Relaxed crystal structures

NaW4Si8N16 (P-6m2), relaxed in r2SCAN:
{"group": "P-6m2", "cell": {"a": 5.805, "c": 11.281}, "sites": [["Na", "1a", 0, 0, 0], ["W", "1b", 0, 0, 0.5], ["W", "3k", 0.5005, 0.4995, 0.5], ["N", "2i", "2/3", "1/3", 0.388], ["N", "6n", 0.1664, 0.8336, 0.39], ["Si", "2i", "2/3", "1/3", 0.2345], ["Si", "6n", 0.1676, 0.8324, 0.2382], ["N", "2h", "1/3", "2/3", 0.1909], ["N", "6n", 0.8348, 0.1652, 0.1883]]}

W4Si8N16F (P63mc), relaxed in r2SCAN:
{"group": "P6_3mc", "cell": {"a": 5.787, "c": 23.572}, "sites": [["F", "2a", 0, 0, 0.4853], ["W", "2b", "2/3", "1/3", 0.25], ["W", "6c", 0.164, 0.328, 0.2499], ["Si", "2a", 0, 0, 0.1214], ["Si", "2a", 0, 0, 0.4177], ["Si", "6c", 0.5002, 0.0004, 0.1233], ["Si", "6c", 0.5, 0, 0.3767], ["N", "2a", 0, 0, 0.1951], ["N", "2a", 0, 0, 0.2977], ["N", "6c", 0.5004, 0.0008, 0.1973], ["N", "6c", 0.5004, 0.0008, 0.3027], ["N", "2b", "1/3", "2/3", 0.1028], ["N", "2b", "1/3", "2/3", 0.3976], ["N", "6c", 0.8326, 0.6652, 0.1022], ["N", "6c", 0.8319, 0.6638, 0.3987]]}

CsNb7W2Si18N36 (P-6m2), relaxed in r2SCAN:
{"group": "P-6m2", "cell": {"a": 8.811, "c": 13.033}, "sites": [["Cs", "1a", 0, 0, 0], ["Nb", "1b", 0, 0, 0.5], ["W", "1d", "1/3", "2/3", 0.5], ["W", "1f", "2/3", "1/3", 0.5], ["Nb", "6m", 0.3372, 0.001, 0.5], ["N", "6n", 0.1111, 0.8889, 0.4037], ["N", "6n", 0.4413, 0.5587, 0.403], ["N", "6n", 0.7764, 0.2236, 0.4031], ["Si", "6n", 0.1115, 0.8885, 0.2725], ["Si", "6n", 0.4441, 0.5559, 0.2702], ["Si", "6n", 0.7775, 0.2225, 0.2708], ["N", "6n", 0.222, 0.778, 0.2314], ["N", "6n", 0.5553, 0.4447, 0.2324], ["N", "6n", 0.8892, 0.1108, 0.2315]]}

CsTa4WSi10N20 (Amm2), relaxed in r2SCAN:
{"group": "Amm2", "cell": {"a": 12.896, "b": 14.681, "c": 5.09}, "sites": [["Cs", "2a", 0, 0, 0.0022], ["W", "2b", 0.5, 0, -0.0028], ["Ta", "4e", 0.5, 0.1969, 0.0047], ["Ta", "4e", 0.5, 0.4026, -0.0035], ["N", "4c", 0.4015, 0, 0.329], ["N", "8f", 0.4023, 0.2009, 0.3369], ["N", "8f", 0.4024, 0.4005, 0.3335], ["Si", "4c", 0.2697, 0, 0.3333], ["Si", "8f", 0.2693, 0.2003, 0.3346], ["Si", "8f", 0.2701, 0.3996, 0.333], ["N", "4c", 0.2278, 0, 0.6672], ["N", "8f", 0.2286, 0.1998, 0.6674], ["N", "8f", 0.2277, 0.4002, 0.6662]]}

CsTa5W2Si14N28 (Pm), relaxed in r2SCAN:
{"group": "Pm", "cell": {"a": 7.759, "b": 13.001, "c": 7.763, "beta": 120.02}, "sites": [["Cs", "1a", -0.0077, 0, -0.0026], ["W", "1b", -0.0002, 0.5, 0.0004], ["W", "1b", 0.4253, 0.5, 0.1429], ["Ta", "1b", 0.8483, 0.5, 0.278], ["Ta", "1b", 0.2849, 0.5, 0.4193], ["Ta", "1b", 0.7211, 0.5, 0.5705], ["Ta", "1b", 0.149, 0.5, 0.7272], ["Ta", "1b", 0.5732, 0.5, 0.8657], ["N", "2c", 0.3315, 0.4046, 0.6608], ["N", "2c", 0.7616, 0.4044, 0.8089], ["N", "2c", 0.1902, 0.4024, 0.9566], ["N", "2c", 0.6162, 0.4016, 0.0957], ["N", "2c", 0.0467, 0.4037, 0.2375], ["N", "2c", 0.4781, 0.4028, 0.3815], ["N", "2c", 0.9101, 0.4032, 0.5244], ["Si", "2c", 0.333, 0.2719, 0.6655], ["Si", "2c", 0.761, 0.2728, 0.8087], ["Si", "2c", 0.1909, 0.2708, 0.9527], ["Si", "2c", 0.6182, 0.2696, 0.0954], ["Si", "2c", 0.0477, 0.272, 0.2388], ["Si", "2c", 0.4772, 0.2703, 0.3814], ["Si", "2c", 0.9055, 0.2711, 0.5233], ["N", "2c", 0.6672, 0.2306, 0.3338], ["N", "2c", 0.0955, 0.2312, 0.4754], ["N", "2c", 0.5245, 0.2319, 0.6195], ["N", "2c", 0.9524, 0.2309, 0.7628], ["N", "2c", 0.3798, 0.2316, 0.9036], ["N", "2c", 0.81, 0.2309, 0.0471], ["N", "2c", 0.2375, 0.2301, 0.1903]]}

CsTi2W5Si14N28 (Pm), relaxed in r2SCAN:
{"group": "Pm", "cell": {"a": 7.675, "b": 12.938, "c": 7.686, "beta": 120}, "sites": [["Cs", "1a", 0.0127, 0, 0.0032], ["Ti", "1b", -0.0029, 0.5, -0.0063], ["Ti", "1b", 0.4312, 0.5, 0.1381], ["W", "1b", 0.8606, 0.5, 0.2889], ["W", "1b", 0.2876, 0.5, 0.4358], ["W", "1b", 0.711, 0.5, 0.57], ["W", "1b", 0.1409, 0.5, 0.7136], ["W", "1b", 0.5711, 0.5, 0.8566], ["N", "2c", 0.3335, 0.4032, 0.669], ["N", "2c", 0.7593, 0.4049, 0.8072], ["N", "2c", 0.1901, 0.4061, 0.9523], ["N", "2c", 0.6235, 0.4047, 0.095], ["N", "2c", 0.0518, 0.4059, 0.2419], ["N", "2c", 0.4725, 0.4052, 0.3814], ["N", "2c", 0.9041, 0.4031, 0.524], ["Si", "2c", 0.3337, 0.2694, 0.6673], ["Si", "2c", 0.7616, 0.2728, 0.8089], ["Si", "2c", 0.1912, 0.275, 0.9524], ["Si", "2c", 0.6194, 0.2718, 0.0952], ["Si", "2c", 0.0485, 0.2735, 0.2387], ["Si", "2c", 0.4756, 0.2721, 0.3805], ["Si", "2c", 0.9043, 0.2698, 0.5237], ["N", "2c", 0.6659, 0.2317, 0.3328], ["N", "2c", 0.0951, 0.2309, 0.4756], ["N", "2c", 0.5242, 0.2307, 0.6189], ["N", "2c", 0.9529, 0.2303, 0.7628], ["N", "2c", 0.3812, 0.231, 0.9053], ["N", "2c", 0.8111, 0.2309, 0.0476], ["N", "2c", 0.2372, 0.231, 0.1894]]}
